Relaxed structures from a DFT study of an N vacancy near the interface of Si3N4 on the polar faces of GaN

They can include metastable forms and reference structures, such as a clean host or a free molecule. Learned potentials proposed many of the starting structures, and made any amorphous part.

A periodic cell (Ga75H21N145Si50, net moment 1 μB), relaxed in r2SCAN:
291
Lattice="11.4786 0 0 -0.4415 11.4701 0 -0.2932 -0.2245 23.9293" pbc="T T T"
H 7.198 10.323 0.026
N 10.159 1.227 0.439
N 0.032 6.623 0.547
N 9.184 4.4 0.687
N 1.683 0.433 0.842
N 6.987 1.968 0.796
N 3.835 2.713 0.843
N 0.76 3.561 0.836
N 6.125 4.98 0.761
N 2.163 8.859 0.831
N 10.534 9.634 0.779
N 4.304 11.095 0.792
N 3.053 5.779 0.859
N 8.297 7.355 0.922
N 5.258 8.08 0.89
N 7.408 10.408 1.011
Ga 8.734 2.498 1.246
Ga 10.129 7.838 1.342
Ga 9.225 10.973 1.308
Ga 0.397 1.677 1.36
Ga 5.688 3.174 1.412
Ga 10.949 4.872 1.419
Ga 4.747 6.264 1.412
Ga 1.781 7.032 1.365
Ga 0.835 10.184 1.384
Ga 6.526 0.282 1.459
Ga 3.367 0.903 1.46
Ga 2.579 4.089 1.462
Ga 7.841 5.559 1.454
Ga 3.912 9.34 1.494
Ga 6.992 8.617 1.554
N 0.345 1.753 3.335
N 8.783 2.517 3.266
N 10.957 4.843 3.337
N 1.684 7.1 3.348
N 10.094 7.855 3.304
N 9.206 10.947 3.29
N 6.522 0.211 3.407
N 3.464 0.961 3.407
N 5.643 3.273 3.371
N 2.561 4.015 3.405
N 7.863 5.559 3.376
N 4.804 6.328 3.383
N 3.899 9.375 3.411
N 0.803 10.133 3.358
N 6.989 8.622 3.458
Ga 1.67 0.462 3.983
Ga 10.077 1.249 3.98
Ga 7.001 2.01 3.964
Ga 3.889 2.749 4.029
Ga 0.793 3.524 3.994
Ga 9.2 4.28 3.98
Ga 6.09 5.043 4.022
Ga 3.014 5.819 3.986
Ga -0.061 6.614 4.011
Ga 8.338 7.345 4.011
Ga 2.111 8.872 4.018
Ga 10.516 9.656 3.966
Ga 7.441 10.437 4.003
Ga 5.217 8.094 4.059
Ga 4.332 11.168 4.055
N 10.071 1.248 5.941
N 6.988 2.008 5.936
N 0.795 3.54 5.947
N 9.199 4.298 5.933
N 10.506 9.665 5.924
N 1.672 0.481 5.953
N 3.885 2.768 5.98
N 6.095 5.055 5.965
N 3.006 5.829 5.951
N -0.08 6.604 5.956
N 8.321 7.362 5.951
N 5.206 8.114 5.993
N 2.115 8.895 5.964
N 7.428 10.431 5.954
N 4.326 11.178 5.996
Ga 6.538 0.229 6.601
Ga 3.435 0.987 6.614
Ga 0.358 1.762 6.6
Ga 8.745 2.517 6.582
Ga 5.655 3.268 6.597
Ga 2.561 4.05 6.606
Ga 10.964 4.815 6.59
Ga 7.864 5.574 6.566
Ga 4.764 6.322 6.612
Ga 1.695 7.109 6.599
Ga 10.082 7.891 6.589
Ga 6.982 8.641 6.577
Ga 3.876 9.392 6.615
Ga 0.789 10.171 6.601
Ga 9.191 10.935 6.587
N 8.735 2.533 8.538
N 10.974 4.83 8.543
N 7.854 5.591 8.503
N 1.696 7.126 8.541
N 10.078 7.916 8.533
N 6.967 8.648 8.523
N 9.177 10.945 8.54
N 6.518 0.223 8.569
N 3.438 0.997 8.566
N 0.357 1.778 8.562
N 5.647 3.268 8.552
N 2.561 4.058 8.568
N 4.763 6.32 8.562
N 3.867 9.388 8.553
N 0.785 10.182 8.563
Ga 9.189 4.339 9.128
Ga 8.306 7.377 9.127
Ga 1.677 0.492 9.218
Ga 10.067 1.258 9.168
Ga 6.973 2.01 9.183
Ga 3.875 2.782 9.22
Ga 0.813 3.554 9.238
Ga 6.104 5.05 9.17
Ga 2.987 5.844 9.227
Ga -0.071 6.64 9.152
Ga 5.2 8.116 9.165
Ga 2.105 8.905 9.228
Ga 10.503 9.699 9.223
Ga 7.416 10.418 9.17
Ga 4.288 11.16 9.196
N 8.307 7.395 11.045
N 10.046 1.273 11.109
N 9.191 4.382 11.053
N 6.118 5.013 11.123
N -0.071 6.688 11.076
N 5.204 8.089 11.098
N 7.39 10.42 11.147
N 4.258 11.112 11.149
N 1.682 0.524 11.16
N 6.979 1.991 11.174
N 3.877 2.793 11.179
N 0.813 3.582 11.236
N 2.972 5.869 11.181
N 2.087 8.921 11.18
N 10.462 9.757 11.21
Ga 6.458 0.191 11.654
Ga 8.777 2.602 11.675
Ga 10.957 4.921 11.662
Ga 7.851 5.641 11.736
Ga 4.775 6.294 11.741
Ga 10.057 7.932 11.729
Ga 6.963 8.606 11.714
Ga 3.435 0.992 11.841
Ga 0.335 1.764 11.822
Ga 5.644 3.248 11.775
Ga 9.103 11.02 11.799
Ga 2.591 4.104 11.932
Ga 1.653 7.157 11.868
Ga 3.86 9.281 11.855
Ga 0.788 10.229 11.911
H 3.674 1.069 13.419
H 0.223 1.547 13.357
N 9.007 2.954 13.522
N 6.093 -0.011 13.597
N 10.834 5.245 13.61
N 5.061 6.125 13.622
N 9.952 7.848 13.629
N 6.95 8.319 13.61
N 8.097 5.764 13.654
H 4.933 10.726 13.661
N 2.98 4.305 13.809
N 1.351 7.361 13.785
N 3.974 8.7 13.766
N 9.056 -0.045 13.903
N 5.611 3.135 13.898
H 0.037 4.588 14.016
H 6.588 3.408 14.071
Si 9.193 4.574 14.091
Si 8.363 7.424 14.157
Si 5.399 7.702 14.202
Si -0.236 6.914 14.288
H 0.511 2.638 14.408
Si 4.584 4.692 14.37
H 9.376 10.894 14.384
Si 2.466 8.402 14.648
Si 5.658 1.406 14.682
Si 8.936 1.69 14.651
Si 7.035 11.138 14.666
N 0.617 3.343 15.144
N 7.339 1.354 15.206
Si 1.112 10.345 15.248
Si 2.222 3.888 15.272
N 1.67 0.623 15.409
N 10.825 10.479 15.617
N 9.257 4.242 15.747
N 10.21 1.74 15.821
N 3.418 2.702 15.832
N 4.735 0.454 15.929
N 5.698 7.651 15.916
N 8.47 7.832 15.87
N -0.385 6.782 16.031
N 6.631 10.163 15.96
Si 0.018 0.67 16.148
N 4.719 4.828 16.103
Si 10.683 3.375 16.163
Si 3.072 1.131 16.26
N 2.848 7.933 16.309
H 9.101 5.01 16.388
N 1.97 5.226 16.405
Si 7.05 8.554 16.461
Si 9.807 7.56 16.913
Si 4.556 3.334 16.991
Si 4.433 7.894 16.975
N 1.367 10.006 17.036
Si 5.307 10.836 16.96
H 6.49 2.099 17.129
Si 3.462 5.394 17.221
Si 0.516 5.73 17.153
Si -0.298 10.133 17.292
N -0.373 4.168 17.601
N 4.294 9.555 17.578
N 5.721 2.365 17.742
Si 2.565 9.108 17.703
H 6.832 6.011 17.846
N -0.137 0.267 17.918
N 2.585 1.337 17.891
N 10.319 8.883 17.946
N 9.416 6.395 18.097
N 6.878 0.111 18.195
N 3.502 3.979 18.197
N 4.139 6.648 18.161
N 7.099 8.742 18.172
H 2.073 0.572 18.306
N 0.633 6.716 18.604
H 8.729 2.11 18.702
Si 7.945 5.954 18.806
Si 2.69 2.698 18.924
Si 7.395 10.338 18.899
Si 10.083 3.854 19.034
N 9.673 2.174 19.073
Si 5.915 1.253 19.178
N 8.372 4.387 19.346
Si 10.399 0.652 19.353
Si 10.589 6.48 19.379
N 2.167 8.787 19.416
N 9.008 10.649 19.493
Si 10.134 9.267 19.644
Si 6.525 8.099 19.743
Si 4.309 6.238 19.87
N 4.996 -0.109 19.971
N 1.333 2.992 19.97
Si 1.628 7.22 19.979
N 3.864 2.248 20.079
N 10.95 4.937 20.07
N 5.454 4.861 20.189
N 2.589 5.815 20.3
N 7.52 6.828 20.257
N 9.921 7.742 20.324
N 4.925 7.893 20.321
N 6.666 9.729 20.335
N 6.428 2.437 20.396
N 2.162 0.286 20.51
Si 7.133 4.007 20.452
Si 1.144 4.615 20.619
N -0.007 9.862 20.602
Si 1.739 10.028 20.617
Si 3.792 0.705 20.803
Si 4.915 3.326 20.764
Si 4.801 9.703 20.834
N 11.003 0.915 21.109
Si 1.143 1.565 21.053
H -0.37 10.69 21.093
Si 8.716 7.345 21.477
H 0.18 8.202 21.533
N 0.719 7.337 21.583
N 3.157 9.858 21.715
Si 7.284 10.07 21.933
N 8.381 0.261 22.142
N 7.369 4.283 22.187
N 0.782 4.802 22.326
N 8.227 8.719 22.329
N 4.512 3.616 22.411
N 9.56 5.998 22.364
N 5.552 10.133 22.426
H 7.579 0.803 22.488
N 4.09 0.928 22.477
Si 9.817 1.239 22.481
N 1.678 2.273 22.54
N 10.124 3.012 22.516
H 5.491 6.105 22.558
Si -0.153 6.211 22.659
Si 8.975 4.376 22.842
Si 5.784 4.709 22.94
Si 0.383 3.328 23.044
Si 4.068 10.82 22.976
Si 3.427 2.388 23.053
H 1.931 8.634 23.738
H 10.17 9.393 23.687
H 7.95 7.291 23.841
H 5 7.912 23.8

A periodic cell (Ga75H21N145Si50, net moment 1 μB), relaxed in r2SCAN:
291
Lattice="11.4786 0 0 -0.4415 11.4701 0 -0.2932 -0.2245 23.9293" pbc="T T T"
H 7.195 10.325 0.027
N 10.159 1.221 0.44
N 0.031 6.619 0.545
N 9.182 4.393 0.684
N 1.682 0.43 0.837
N 6.987 1.963 0.79
N 3.837 2.71 0.839
N 0.759 3.556 0.836
N 6.125 4.974 0.751
N 2.161 8.856 0.83
N 10.533 9.631 0.779
N 4.303 11.09 0.793
N 3.052 5.776 0.851
N 8.297 7.352 0.92
N 5.257 8.077 0.887
N 7.407 10.405 1.011
Ga 8.732 2.494 1.25
Ga 10.127 7.836 1.345
Ga 9.224 10.968 1.312
Ga 0.397 1.672 1.363
Ga 5.689 3.171 1.412
Ga 10.948 4.869 1.419
Ga 4.745 6.26 1.408
Ga 1.781 7.029 1.366
Ga 0.834 10.181 1.385
Ga 6.525 0.279 1.463
Ga 3.365 0.9 1.461
Ga 2.579 4.088 1.461
Ga 7.84 5.557 1.451
Ga 3.91 9.335 1.496
Ga 6.991 8.613 1.554
N 0.343 1.754 3.334
N 8.781 2.518 3.264
N 10.955 4.845 3.335
N 1.682 7.1 3.346
N 10.092 7.856 3.305
N 9.204 10.948 3.29
N 6.52 0.212 3.406
N 3.461 0.962 3.405
N 5.642 3.275 3.367
N 2.559 4.018 3.402
N 7.86 5.56 3.371
N 4.801 6.329 3.378
N 3.897 9.375 3.41
N 0.801 10.134 3.357
N 6.987 8.623 3.456
Ga 1.667 0.463 3.986
Ga 10.075 1.25 3.981
Ga 6.999 2.012 3.965
Ga 3.887 2.751 4.027
Ga 0.792 3.526 3.994
Ga 9.197 4.283 3.979
Ga 6.087 5.047 4.021
Ga 3.012 5.822 3.988
Ga -0.063 6.616 4.014
Ga 8.335 7.347 4.012
Ga 2.108 8.873 4.02
Ga 10.515 9.658 3.969
Ga 7.439 10.437 4.004
Ga 5.215 8.095 4.059
Ga 4.329 11.169 4.055
N 10.068 1.253 5.938
N 6.985 2.015 5.932
N 0.792 3.546 5.946
N 9.196 4.305 5.929
N 10.503 9.67 5.926
N 1.667 0.486 5.953
N 3.881 2.775 5.974
N 6.092 5.064 5.963
N 3.003 5.837 5.951
N -0.082 6.611 5.957
N 8.318 7.369 5.951
N 5.204 8.121 5.99
N 2.111 8.901 5.963
N 7.426 10.436 5.952
N 4.322 11.183 5.992
Ga 6.534 0.234 6.599
Ga 3.431 0.994 6.611
Ga 0.354 1.767 6.6
Ga 8.742 2.524 6.58
Ga 5.651 3.276 6.594
Ga 2.558 4.058 6.604
Ga 10.961 4.822 6.592
Ga 7.862 5.581 6.566
Ga 4.761 6.333 6.615
Ga 1.692 7.118 6.605
Ga 10.078 7.898 6.593
Ga 6.978 8.648 6.583
Ga 3.872 9.398 6.617
Ga 0.787 10.175 6.607
Ga 9.188 10.941 6.59
N 8.734 2.543 8.53
N 5.642 3.282 8.543
N 10.97 4.841 8.545
N 7.853 5.602 8.502
N 1.693 7.141 8.547
N 10.073 7.927 8.537
N 6.961 8.659 8.526
N 9.173 10.955 8.54
N 6.514 0.232 8.558
N 3.43 1.009 8.558
N 0.352 1.788 8.56
N 2.556 4.071 8.564
N 4.759 6.338 8.563
N 3.862 9.399 8.551
N 0.782 10.188 8.568
Ga 9.184 4.345 9.13
Ga 8.3 7.389 9.132
Ga 1.672 0.502 9.216
Ga 10.061 1.267 9.169
Ga 6.969 2.018 9.173
Ga 3.87 2.791 9.21
Ga 0.809 3.563 9.235
Ga 6.1 5.065 9.162
Ga 2.984 5.856 9.227
Ga -0.074 6.652 9.154
Ga 5.193 8.136 9.181
Ga 2.108 8.92 9.245
Ga 10.497 9.711 9.23
Ga 7.409 10.432 9.177
Ga 4.284 11.173 9.194
N 10.038 1.285 11.109
N 6.974 2.007 11.141
N 9.185 4.388 11.056
N 6.112 5.04 11.113
N -0.073 6.701 11.079
N 8.302 7.408 11.05
N 5.194 8.119 11.116
N 7.384 10.434 11.144
N 4.241 11.135 11.129
N 1.671 0.535 11.155
N 3.872 2.807 11.168
N 0.811 3.593 11.233
N 2.969 5.882 11.18
N 2.095 8.942 11.203
N 10.454 9.771 11.219
Ga 6.439 0.199 11.686
Ga 8.759 2.605 11.676
Ga 5.647 3.266 11.73
Ga 10.952 4.93 11.656
Ga 7.847 5.653 11.732
Ga 4.77 6.319 11.739
Ga 10.053 7.944 11.731
Ga 6.958 8.629 11.722
Ga 3.431 1.001 11.836
Ga 0.328 1.774 11.816
Ga 9.088 11.036 11.811
Ga 2.592 4.114 11.92
Ga 1.655 7.173 11.867
Ga 3.875 9.341 11.908
Ga 0.782 10.244 11.907
H 3.604 1.09 13.409
H 0.213 1.563 13.353
N 6.16 0.104 13.544
N 8.975 2.947 13.534
N 10.822 5.237 13.605
N 5.062 6.138 13.621
N 9.948 7.842 13.631
N 6.949 8.322 13.619
N 8.088 5.761 13.656
N 2.987 4.311 13.802
N 1.343 7.342 13.79
N 3.952 8.687 13.794
N 9.044 -0.029 13.913
N 5.64 3.183 13.863
H 6.609 3.495 14.03
H 0.027 4.58 14.006
Si 9.183 4.568 14.089
Si 8.359 7.42 14.155
Si 5.393 7.716 14.203
Si -0.246 6.901 14.285
H 0.507 2.636 14.4
Si 4.589 4.704 14.356
H 9.349 10.91 14.41
Si 5.79 1.459 14.537
Si 6.989 11.155 14.618
Si 8.915 1.692 14.68
Si 2.456 8.372 14.654
N 0.617 3.345 15.134
Si 1.07 10.321 15.226
H 4.036 11.064 15.156
N 7.346 1.379 15.326
Si 2.219 3.893 15.254
N 1.619 0.609 15.395
N 10.796 10.454 15.635
N 9.265 4.246 15.747
N 4.683 0.345 15.838
N 10.206 1.743 15.834
N 3.398 2.683 15.814
N 5.698 7.641 15.919
N 8.474 7.82 15.874
N 6.632 10.16 15.942
N -0.381 6.773 16.033
N 4.723 4.798 16.097
Si -0.022 0.647 16.157
Si 10.688 3.376 16.159
Si 2.973 1.149 16.26
N 2.84 7.923 16.324
H 9.113 5.015 16.388
N 1.979 5.216 16.407
Si 7.054 8.55 16.447
Si 9.811 7.55 16.914
Si 4.538 3.299 16.965
Si 4.431 7.875 16.975
N 1.368 10.008 17.03
Si 5.375 10.782 17.012
H 6.445 2.004 17.081
Si 3.473 5.372 17.221
Si 0.521 5.722 17.153
Si -0.296 10.117 17.303
N -0.365 4.158 17.602
N 4.296 9.542 17.574
N 5.636 2.217 17.67
Si 2.559 9.098 17.7
H 6.837 6.004 17.839
N -0.145 0.25 17.927
N 2.552 1.33 17.893
N 10.328 8.866 17.959
N 9.42 6.385 18.099
N 6.894 0.087 18.218
N 3.512 3.953 18.189
N 4.148 6.627 18.159
N 7.096 8.739 18.166
H 2.038 0.567 18.31
H 8.762 2.091 18.636
N 0.637 6.702 18.607
Si 7.948 5.943 18.8
Si 2.688 2.689 18.931
Si 7.415 10.316 18.918
Si 10.087 3.842 19.032
N 9.674 2.16 19.08
Si 5.893 1.224 19.175
N 8.374 4.373 19.334
Si 10.4 0.641 19.367
Si 10.592 6.466 19.381
N 2.166 8.778 19.415
N 9.018 10.631 19.511
Si 6.525 8.084 19.74
Si 10.142 9.249 19.656
Si 4.312 6.224 19.869
N 4.99 -0.135 19.968
N 1.341 2.983 19.978
Si 1.631 7.207 19.979
N 3.875 2.22 20.064
N 10.951 4.922 20.071
N 5.457 4.846 20.177
N 2.593 5.801 20.297
N 7.521 6.815 20.252
N 9.923 7.725 20.329
N 4.925 7.88 20.318
N 6.671 9.709 20.342
N 6.425 2.428 20.354
Si 7.138 3.991 20.441
N 2.16 0.274 20.51
Si 1.145 4.606 20.623
N -0.004 9.846 20.616
Si 1.74 10.014 20.622
Si 4.916 3.312 20.749
Si 3.79 0.684 20.805
Si 4.8 9.683 20.841
N 11.005 0.904 21.114
Si 1.144 1.553 21.059
H -0.367 10.675 21.106
Si 8.716 7.327 21.479
H 0.188 8.189 21.535
N 0.723 7.322 21.581
N 3.157 9.846 21.719
Si 7.286 10.052 21.94
N 8.382 0.245 22.149
N 7.371 4.261 22.175
N 0.783 4.791 22.327
N 8.227 8.7 22.332
N 4.515 3.6 22.397
N 9.56 5.982 22.362
N 5.551 10.119 22.428
H 7.585 0.779 22.518
N 4.092 0.917 22.474
Si 9.817 1.227 22.491
N 1.681 2.263 22.542
N 10.126 3 22.515
H 5.497 6.089 22.542
Si -0.152 6.2 22.662
Si 8.976 4.361 22.84
Si 5.787 4.694 22.932
Si 0.383 3.317 23.047
Si 4.069 10.809 22.98
Si 3.43 2.378 23.052
H 1.93 8.631 23.737
H 10.17 9.389 23.687
H 7.951 7.295 23.839
H 4.999 7.911 23.797

A periodic cell (Ga75H21N145Si50, net moment 1 μB), relaxed in r2SCAN:
291
Lattice="11.4786 0 0 -0.4415 11.4701 0 -0.2932 -0.2245 23.9293" pbc="T T T"
H 7.204 10.321 0.023
N 10.159 1.224 0.439
N 0.033 6.622 0.545
N 9.185 4.398 0.687
N 1.682 0.431 0.842
N 6.987 1.967 0.795
N 3.835 2.709 0.842
N 0.76 3.559 0.836
N 6.127 4.978 0.76
N 2.162 8.857 0.831
N 10.534 9.632 0.78
N 4.303 11.089 0.789
N 3.053 5.777 0.858
N 8.298 7.353 0.922
N 5.258 8.078 0.89
N 7.408 10.406 1.009
Ga 8.733 2.497 1.246
Ga 10.129 7.837 1.344
Ga 9.224 10.971 1.309
Ga 0.397 1.675 1.36
Ga 5.687 3.173 1.411
Ga 10.95 4.871 1.419
Ga 4.747 6.261 1.411
Ga 1.781 7.03 1.366
Ga 0.834 10.182 1.385
Ga 6.524 0.279 1.455
Ga 3.367 0.899 1.458
Ga 2.58 4.088 1.461
Ga 7.842 5.558 1.454
Ga 3.911 9.337 1.494
Ga 6.992 8.615 1.553
N 0.344 1.754 3.335
N 8.782 2.518 3.265
N 10.957 4.844 3.337
N 1.683 7.099 3.349
N 10.094 7.855 3.307
N 9.206 10.947 3.29
N 6.521 0.211 3.403
N 3.462 0.96 3.406
N 5.643 3.273 3.369
N 2.56 4.017 3.404
N 7.862 5.559 3.375
N 4.803 6.328 3.382
N 3.898 9.373 3.411
N 0.802 10.132 3.359
N 6.988 8.622 3.457
Ga 1.669 0.462 3.983
Ga 10.075 1.25 3.979
Ga 7 2.01 3.961
Ga 3.888 2.75 4.026
Ga 0.793 3.525 3.994
Ga 9.199 4.281 3.98
Ga 6.089 5.044 4.022
Ga 3.014 5.82 3.988
Ga -0.062 6.614 4.014
Ga 8.336 7.346 4.012
Ga 2.11 8.872 4.02
Ga 10.515 9.657 3.968
Ga 7.44 10.437 4.001
Ga 5.217 8.093 4.059
Ga 4.332 11.168 4.053
N 10.068 1.25 5.939
N 6.986 2.011 5.931
N 0.794 3.544 5.947
N 9.198 4.301 5.932
N 10.504 9.667 5.928
N 1.669 0.482 5.955
N 3.883 2.772 5.975
N 6.094 5.058 5.965
N 3.005 5.832 5.954
N -0.08 6.607 5.96
N 8.319 7.364 5.953
N 5.206 8.116 5.992
N 2.114 8.896 5.967
N 7.427 10.432 5.951
N 4.325 11.179 5.992
Ga 6.537 0.232 6.598
Ga 3.435 0.991 6.608
Ga 0.353 1.765 6.596
Ga 8.742 2.52 6.581
Ga 5.654 3.27 6.595
Ga 2.56 4.053 6.607
Ga 10.962 4.817 6.593
Ga 7.863 5.575 6.567
Ga 4.765 6.326 6.616
Ga 1.695 7.111 6.603
Ga 10.079 7.893 6.59
Ga 6.98 8.645 6.581
Ga 3.877 9.394 6.614
Ga 0.788 10.171 6.602
Ga 9.187 10.938 6.587
N 8.734 2.536 8.532
N 5.643 3.273 8.545
N 10.972 4.835 8.547
N 7.853 5.593 8.505
N 10.074 7.92 8.538
N 6.965 8.653 8.526
N 9.172 10.95 8.54
N 6.516 0.228 8.559
N 3.436 1.004 8.557
N 0.35 1.785 8.558
N 2.559 4.063 8.569
N 4.763 6.327 8.566
N 1.697 7.131 8.55
N 3.869 9.391 8.551
N 0.783 10.181 8.572
Ga 9.185 4.337 9.133
Ga 8.3 7.38 9.129
Ga 1.676 0.506 9.194
Ga 10.06 1.263 9.172
Ga 6.969 2.012 9.183
Ga 3.877 2.785 9.22
Ga 0.812 3.558 9.238
Ga 6.103 5.05 9.171
Ga 2.991 5.845 9.231
Ga -0.073 6.643 9.152
Ga 5.2 8.123 9.177
Ga 2.118 8.908 9.225
Ga 10.488 9.704 9.215
Ga 7.407 10.428 9.181
Ga 4.29 11.168 9.194
N 8.307 7.399 11.046
N 1.668 0.528 11.138
N 10.04 1.278 11.111
N 6.976 1.999 11.149
N 9.19 4.38 11.059
N 6.114 5.017 11.121
N -0.069 6.694 11.081
N 5.2 8.101 11.112
N 7.386 10.426 11.146
N 4.242 11.123 11.128
N 3.873 2.794 11.178
N 0.813 3.583 11.238
N 2.972 5.874 11.189
N 2.102 8.935 11.2
N 10.452 9.766 11.223
Ga 6.44 0.194 11.711
Ga 8.758 2.598 11.686
Ga 10.954 4.919 11.662
Ga 7.847 5.642 11.735
Ga 10.05 7.93 11.729
Ga 6.963 8.62 11.719
Ga 0.78 10.235 11.745
Ga 3.433 0.99 11.843
Ga 0.324 1.769 11.818
Ga 5.647 3.242 11.778
Ga 4.78 6.3 11.75
Ga 9.076 11.04 11.833
Ga 2.595 4.1 11.937
Ga 1.659 7.162 11.851
Ga 3.897 9.329 11.9
H 3.518 1.028 13.412
H 0.244 1.521 13.352
N 6.147 0.066 13.55
N 8.996 2.94 13.54
H 0.924 10.289 13.495
N 10.834 5.237 13.61
N 5.087 6.095 13.628
N 9.962 7.849 13.631
N 6.963 8.299 13.608
N 8.108 5.762 13.65
N 2.974 4.315 13.815
N 1.335 7.361 13.795
N 3.966 8.592 13.76
N 9.056 -0.037 13.9
N 5.604 3.126 13.891
H 0.036 4.578 14.019
H 6.58 3.4 14.071
Si 9.186 4.561 14.093
Si 8.371 7.417 14.157
Si 5.435 7.668 14.209
Si -0.258 6.893 14.3
H 0.501 2.635 14.414
Si 4.593 4.662 14.372
H 9.358 10.914 14.416
Si 5.711 1.353 14.633
Si 6.991 11.147 14.606
Si 8.906 1.683 14.69
Si 2.561 8.194 14.657
N 0.607 3.349 15.141
Si 1.015 10.405 15.193
N 7.347 1.356 15.314
Si 2.217 3.881 15.276
N 1.647 0.641 15.441
N 10.774 10.509 15.62
N 3.4 2.704 15.839
N 9.256 4.254 15.751
N 4.732 0.46 15.921
N 10.2 1.75 15.853
N 5.719 7.631 15.922
N 8.478 7.827 15.868
N 6.634 10.159 15.932
N -0.387 6.768 16.037
N 4.722 4.817 16.106
Si -0.001 0.69 16.191
Si 10.676 3.383 16.166
Si 3.086 1.127 16.257
N 2.869 7.867 16.32
H 9.095 5.022 16.39
N 1.97 5.219 16.413
Si 7.06 8.568 16.446
Si 9.8 7.542 16.917
N 1.343 9.915 16.921
Si 5.311 10.837 16.919
Si 4.556 3.319 16.989
Si 4.467 7.877 16.992
H 6.466 2.063 17.102
Si 3.469 5.38 17.225
Si 0.515 5.715 17.161
Si -0.314 10.111 17.27
N 4.281 9.548 17.543
N -0.374 4.163 17.607
N 5.721 2.353 17.742
Si 2.566 9.092 17.667
H 6.83 5.991 17.849
N -0.109 0.239 17.939
N 2.599 1.318 17.895
N 10.315 8.869 17.943
N 9.411 6.382 18.103
N 6.873 0.094 18.187
N 3.505 3.968 18.201
N 4.153 6.633 18.167
N 7.096 8.737 18.164
H 2.074 0.563 18.312
H 8.784 2.083 18.596
N 0.627 6.708 18.604
Si 7.941 5.938 18.811
Si 2.69 2.687 18.924
Si 7.391 10.332 18.89
Si 10.085 3.841 19.041
N 9.682 2.155 19.068
Si 5.924 1.24 19.165
Si 10.404 0.637 19.37
N 8.375 4.372 19.351
Si 10.585 6.469 19.384
N 2.149 8.797 19.381
N 9.008 10.638 19.49
Si 10.132 9.259 19.643
Si 6.526 8.093 19.738
Si 4.315 6.229 19.876
N 4.993 -0.113 19.966
N 1.327 2.986 19.966
Si 1.626 7.218 19.969
N 3.848 2.249 20.096
N 10.949 4.928 20.074
N 5.457 4.852 20.194
N 2.59 5.815 20.295
N 7.518 6.822 20.256
N 9.919 7.735 20.323
N 4.925 7.89 20.316
N 6.667 9.723 20.331
N 6.422 2.423 20.395
N 2.16 0.282 20.51
Si 7.135 3.986 20.454
Si 1.145 4.61 20.619
N -0.008 9.853 20.6
Si 1.738 10.027 20.608
Si 3.792 0.701 20.801
Si 4.914 3.318 20.765
Si 4.802 9.701 20.828
N 11.003 0.909 21.113
Si 1.144 1.562 21.053
H -0.371 10.674 21.103
Si 8.714 7.339 21.477
H 0.18 8.199 21.527
N 0.72 7.334 21.575
N 3.154 9.848 21.704
Si 7.282 10.065 21.929
N 8.38 0.256 22.142
N 7.372 4.272 22.187
N 0.784 4.799 22.326
N 8.226 8.714 22.328
N 4.516 3.609 22.414
N 9.561 5.994 22.363
N 5.55 10.127 22.422
H 7.577 0.799 22.481
N 4.087 0.919 22.476
Si 9.815 1.235 22.486
N 1.678 2.27 22.54
N 10.126 3.008 22.515
H 5.498 6.099 22.556
Si -0.151 6.209 22.657
Si 8.976 4.371 22.842
Si 5.788 4.702 22.939
Si 0.384 3.325 23.044
Si 4.065 10.811 22.972
Si 3.429 2.383 23.052
H 1.93 8.632 23.739
H 10.169 9.39 23.688
H 7.952 7.291 23.841
H 5 7.91 23.799
